Relaxed point defects in Er4Zr3O12 (P-1)

Each is one defect in a periodic cell, named by the atoms that it adds and removes. Nearby atoms may have rearranged, and its site needn't be the most stable one. Unless it was free, the lattice is the bulk crystal's, which may come from another functional.

Cr in place of one Zr atom (CrEr16O48Zr11, charge -2, atomic moments summing to 3.5 μB), loosely relaxed in HSE06:
76
Lattice="7.3194 -6.2343 0.0047 7.2576 1.2885 -6.2786 10.5214 4.9459 6.2742" pbc="T T T"
O 13.97 -3.029 -5.62
Er 11.772 -3.297 -5.461
O 10.132 -1.51 -5.141
Zr 14.561 -1.664 -4.251
Zr 8.316 -1.602 -4.191
O 7.492 0.224 -4.091
Er 11.395 -0.063 -3.836
O 12.49 -1.942 -3.617
O 10.315 1.904 -3.557
O 11.365 -4.328 -3.549
O 14.654 -3.026 -2.667
O 9.595 -0.594 -2.666
O 15.784 -0.614 -2.709
O 13.611 3.212 -2.687
O 8.411 -2.936 -2.625
Er 14.713 1.331 -2.451
Er 9.405 -4.9 -2.436
Er 8.436 1.311 -2.445
Zr 12.525 -3.345 -2.071
Zr 11.521 2.908 -2.074
O 5.946 0.947 -1.88
O 12.279 0.932 -1.927
O 18.536 0.942 -1.93
O 10.728 -3.396 -1.107
O 9.713 2.847 -1.108
O 15.947 2.814 -1.129
Er 15.423 -1.71 -0.855
Er 9.146 -1.694 -0.84
Er 14.445 4.573 -0.816
O 19.474 -1.853 -0.747
O 6.887 -1.813 -0.75
O 13.162 -1.849 -0.732
O 1.956 0.486 -0.429
O 8.236 0.521 -0.362
O 14.515 0.483 -0.385
O 20.795 0.494 -0.39
Cr 7.32 -6.233 0.004
Zr 6.267 0.003 0.01
Zr 12.55 0.001 -0.001
Zr 18.834 -0.001 -0.011
O 4.305 -0.492 0.388
O 10.585 -0.482 0.384
O 16.864 -0.519 0.36
O 23.144 -0.484 0.427
O 18.213 1.815 0.749
O 5.626 1.854 0.747
O 11.938 1.85 0.732
Er 10.655 -4.571 0.815
Er 15.954 1.696 0.84
Er 9.676 1.711 0.854
O 9.153 -2.813 1.128
O 15.387 -2.845 1.107
O 14.372 3.398 1.106
O 6.564 -0.94 1.929
O 12.821 -0.931 1.926
O 19.154 -0.945 1.879
Zr 13.579 -2.906 2.073
Zr 12.575 3.347 2.07
Er 10.386 -1.329 2.449
Er 16.664 -1.309 2.444
Er 15.695 4.902 2.435
O 16.689 2.938 2.625
O 11.489 -3.21 2.687
O 9.316 0.616 2.708
O 15.505 0.596 2.665
O 10.446 3.027 2.665
O 13.735 4.33 3.548
O 14.784 -1.903 3.556
O 12.61 1.944 3.616
Er 13.705 0.065 3.835
O 17.608 -0.223 4.09
Zr 16.784 1.604 4.19
Zr 10.539 1.666 4.249
O 14.968 1.512 5.14
Er 13.328 3.298 5.46
O 11.13 3.031 5.618
